Relaxed crystal structures

Co2Pt (Pnma), relaxed in r2SCAN:
{"group": "Pnma", "cell": {"a": 5.188, "b": 3.75, "c": 7.731}, "sites": [["Co", "4c", 0.1098, 0.25, 0.2415], ["Co", "4c", 0.12, 0.25, 0.9198], ["Pt", "4c", 0.1333, 0.25, 0.5884]]}

NiIr2 (Pnma), relaxed in r2SCAN:
{"group": "Pnma", "cell": {"a": 5.308, "b": 3.751, "c": 7.936}, "sites": [["Ir", "4c", 0.1217, 0.25, 0.2491], ["Ir", "4c", 0.1336, 0.25, 0.9194], ["Ni", "4c", 0.1247, 0.25, 0.5857]]}

NiRh2 (Pnma), relaxed in r2SCAN:
{"group": "Pnma", "cell": {"a": 5.263, "b": 3.713, "c": 7.926}, "sites": [["Rh", "4c", 0.1254, 0.25, 0.2513], ["Rh", "4c", 0.1293, 0.25, 0.918], ["Ni", "4c", 0.1217, 0.25, 0.5832]]}

Co2Pd (Pnma), relaxed in r2SCAN:
{"group": "Pnma", "cell": {"a": 5.155, "b": 3.747, "c": 7.698}, "sites": [["Co", "4c", 0.1098, 0.25, 0.239], ["Co", "4c", 0.1193, 0.25, 0.9181], ["Pd", "4c", 0.1307, 0.25, 0.5864]]}

FeCo (Pm-3m), relaxed in OFR2:
{"group": "Pm-3m", "cell": {"a": 2.813}, "sites": [["Fe", "1a", 0, 0, 0], ["Co", "1b", 0.5, 0.5, 0.5]]}
